Computed properties of MgTa2Se3S (Pmn21)

MgTa2Se3S was built from MgNb2S4 (Pnnm; itself a constructed crystal) by replacing Nb by Ta, then replacing 75% of the S by Se in an ordered pattern.

VASP relaxed the cell in r2SCAN, with PBE PAW potentials (Mg, S, Se, Ta_pv), a 450 eV cutoff, Gaussian smearing of 0.02 eV. That geometry also served for the hybrid HSE06 (VASP). A copy was also relaxed with PBEsol (VASP).

Computing times, on virtual CPUs of a shared Intel Xeon server
Method | k-points | One run
r2SCAN (VASP) | 4×2×7 | 5.4 min on 1 CPU
PBEsol (VASP) | 4×2×7 | 2.9 min on 1 CPU
HSE06 (VASP) | 2×1×4 | 4.3 min on 4 CPUs
One run is the wall time to compute the 14-atom cell from scratch, at fixed geometry with those k-points, plus any analysis of its bands, orbitals and charges, which differs between methods.

The formation energy's elemental references include the S8 molecule.

The crystal is orthorhombic (Pmn21). Its primitive cell in fractional coordinates:
a, b, c = 5.953, 13.463, 3.479 Å; α, β, γ = 90°, 90°, 90°
Mg 0.9836 0.003 0
Mg 0.5164 0.503 0.5
Se 0.3088 0.87 0
Se 0.1912 0.37 0.5
Se 0.3023 0.6216 0
Se 0.6983 0.3747 0
Se 0.8017 0.8747 0.5
Se 0.1977 0.1216 0.5
S 0.6919 0.1356 0
S 0.8081 0.6356 0.5
Ta 0.026 0.2482 0
Ta 0.968 0.7469 0
Ta 0.532 0.2469 0.5
Ta 0.474 0.7482 0.5

Band gap (eV): r2SCAN gives 0.47, HSE06 gives 0.72, PBEsol gives 0.25
Formation energy (eV/atom): r2SCAN gives −1.113, PBEsol gives −1.017
Volume per atom (Å³): r2SCAN gives 19.91, PBEsol gives 19.52
Bulk modulus (GPa): r2SCAN gives 85, PBEsol gives 82

In r2SCAN the gap is indirect; the valence edge is mainly Ta d; the conduction edge is mainly Ta d.

At 0 K, PBEsol finds no imaginary vibration at the zone centre. Its r2SCAN energy of mixing from MgTa2S4 and MgTa2Se4 in the Pnnm structure is +8 meV/atom.